Relaxed structures: Pm-3m SrMg(100) on Fm-3m NaBr(100)

1 cell of SrMg(100) on 1 of NaBr(100), with [001] along [011]; the film is strained by −0.3% and −0.3% in the plane and +0.1% along its normal. The learned potential PET-MAD placed the film on the substrate, for up to three pairs of terminations. DFT then relaxed up to 6 Å on each side of the interface, with the rest of the substrate held and the rest of the film rigid, and the same atoms of each slab alone.

The interface (7 Br, 3 Mg, 7 Na and 3 Sr atoms), relaxed in r2SCAN+rVV10:
20
Lattice="4.165 0 0 0 4.165 0 0 0 44.8" pbc="T T F"
Br 2.084 2.077 6.783
Na 0.003 4.162 6.912
Na 2.091 2.085 9.774
Br 0 4.162 9.811
Na 0 0 12.743
Br 2.083 2.083 12.743
Br 0 0 15.688
Na 2.083 2.083 15.688
Na 0 0 18.634
Br 2.083 2.083 18.634
Br 4.157 0.007 21.609
Na 2.074 2.09 21.564
Br 2.065 2.088 24.516
Na 4.147 0.006 24.619
Sr 2.055 2.083 27.674
Mg 4.135 4.164 29.694
Sr 2.051 2.081 31.778
Mg 4.132 4.162 33.796
Sr 2.046 2.077 35.892
Mg 4.128 4.159 37.947

The strained slab of Pm-3m SrMg(100) alone (3 Mg and 3 Sr atoms), relaxed in r2SCAN+rVV10:
6
Lattice="4.165 0 0 0 4.165 0 0 0 24" pbc="T T F"
Sr 2.033 2.084 6.815
Mg 4.117 4.16 8.89
Sr 2.036 2.078 10.961
Mg 4.117 4.16 13.035
Sr 2.031 2.074 15.13
Mg 4.113 4.156 17.185

The interface (7 Br, 3 Mg, 7 Na and 3 Sr atoms), relaxed in r2SCAN+rVV10:
20
Lattice="4.165 0 0 0 4.165 0 0 0 44.8" pbc="T T F"
Br 2.084 2.077 6.907
Na 0.003 4.162 7.036
Na 2.091 2.085 9.897
Br 0 4.162 9.935
Na 0 0 12.867
Br 2.083 2.083 12.867
Br 0 0 15.812
Na 2.083 2.083 15.812
Na 0 0 18.757
Br 2.083 2.083 18.757
Na 2.082 2.085 21.673
Br 4.164 0.002 21.752
Br 2.081 2.083 24.618
Na 4.164 0.001 24.827
Mg 2.088 2.075 27.464
Sr 0.006 4.156 29.558
Mg 2.089 2.073 31.618
Sr 0.007 4.155 33.661
Mg 2.086 2.068 35.74
Sr 0.002 4.153 37.821

The strained slab of Pm-3m SrMg(100) alone (3 Mg and 3 Sr atoms), relaxed in r2SCAN+rVV10:
6
Lattice="4.165 0 0 0 4.165 0 0 0 24" pbc="T T F"
Mg 2.087 2.07 6.896
Sr 0.004 4.153 8.932
Mg 2.087 2.07 10.957
Sr 0.005 4.152 13.025
Mg 2.084 2.065 15.104
Sr 0 4.15 17.185
